Relaxed surfaces of GeSi (F-43m)

Miller indices refer to the conventional cell with roughly a = 5.5 Å. A slab's termination, or an adsorbate's site, needn't be the most stable one. Unless it was free, the lattice is the bulk crystal's, which may come from another functional.

A (110) slab with CO added as an adsorbate (CGe10OSi10), relaxed in r2SCAN with the first 12 atoms held:
22
Lattice="3.921 5.5451 0 -3.921 5.5451 0 0 0 21.7419" pbc="T T F"
Ge 0 5.455 5.417
Ge 0 11 5.417
Si -1.96 6.616 6.184
Si 1.96 6.616 6.184
Si 0 4.318 7.594
Si 0 9.863 7.594
Ge -1.96 2.922 7.651
Ge 1.96 2.922 7.651
Ge 0 0.088 9.621
Ge 0 5.633 9.621
Si -1.96 7.038 9.621
Si 1.96 7.038 9.621
Ge 1.96 2.925 11.545
Ge -1.96 2.92 11.608
Si 0.015 4.316 11.645
Si -0.014 9.86 11.644
Si 1.96 6.613 13.096
Si -1.962 6.766 13.238
Ge 0.027 5.406 13.846
Ge -0.028 10.949 13.845
C -1.961 7.746 14.801
O -1.959 8.212 15.841

A (110) slab with O added as an adsorbate (Ge8OSi8), relaxed in RPBE with the first 8 atoms held:
17
Lattice="3.9892 5.6416 0 -3.9892 5.6416 0 0 0 19.8839" pbc="T T F"
Ge 0 5.584 5.383
Ge 0 11.226 5.383
Si -1.995 6.756 6.206
Si 1.995 6.756 6.206
Si 0 4.425 7.601
Si 0 10.066 7.601
Ge -1.995 2.982 7.723
Ge 1.995 2.982 7.723
Ge 0.028 5.834 9.6
Ge -0.054 0.125 9.679
Si -2.006 7.197 9.769
Si 1.982 7.287 9.801
Si -0.221 9.469 11.152
Si 0.204 4.171 11.355
Ge -2.101 8.224 12.065
Ge 1.67 8.265 12.168
O -1.129 4.173 12.281

A (110) slab with O added as an adsorbate (Ge8OSi8), relaxed in RPBE with the first 8 atoms held:
17
Lattice="3.9892 5.6416 0 -3.9892 5.6416 0 0 0 19.8839" pbc="T T F"
Ge 0 5.584 5.383
Ge 0 11.226 5.383
Si -1.995 6.756 6.206
Si 1.995 6.756 6.206
Si 0 4.425 7.601
Si 0 10.066 7.601
Ge -1.995 2.982 7.723
Ge 1.995 2.982 7.723
Ge -3.895 5.771 9.669
Ge -0.094 5.771 9.669
Si 1.995 7.065 9.676
Si -1.995 7.433 9.862
Ge 1.995 3.765 11.622
Si -0.701 4.327 11.625
Si 0.701 9.968 11.625
Ge 1.995 7.886 11.965
O -1.995 5.241 12.376

A (110) slab with O added as an adsorbate (Ge8OSi8), relaxed in RPBE with the first 8 atoms held:
17
Lattice="3.9892 5.6416 0 -3.9892 5.6416 0 0 0 19.8839" pbc="T T F"
Ge 0 5.584 5.383
Ge 0 11.226 5.383
Si -1.995 6.756 6.206
Si 1.995 6.756 6.206
Si 0 4.425 7.601
Si 0 10.066 7.601
Ge -1.995 2.982 7.723
Ge 1.995 2.982 7.723
Ge -3.92 5.693 9.681
Ge -0.021 5.828 9.665
Si 2.039 7.163 9.706
Si -2.053 7.273 9.824
Si 0.13 3.975 11.223
Ge -2.178 3.316 11.365
Si -0.431 10.18 11.881
Ge -2.065 8.274 12.166
O 3.614 5.679 12.952

A (110) slab with CO added as an adsorbate (CGe8OSi8), relaxed in RPBE with the first 8 atoms held:
18
Lattice="3.9892 5.6416 0 -3.9892 5.6416 0 0 0 19.8839" pbc="T T F"
Ge 0 5.584 5.383
Ge 0 11.226 5.383
Si -1.995 6.756 6.206
Si 1.995 6.756 6.206
Si 0 4.425 7.601
Si 0 10.066 7.601
Ge -1.995 2.982 7.723
Ge 1.995 2.982 7.723
Ge -0.002 0.168 9.608
Ge -0.001 5.802 9.676
Si -2.015 7.231 9.772
Si 2.012 7.231 9.774
Si -0.005 3.93 11.207
Si -0.001 9.725 11.357
Ge 2.028 8.348 12.014
Ge -2.033 8.35 12.01
C -0.006 10.686 12.945
O -0.011 11.146 14.007
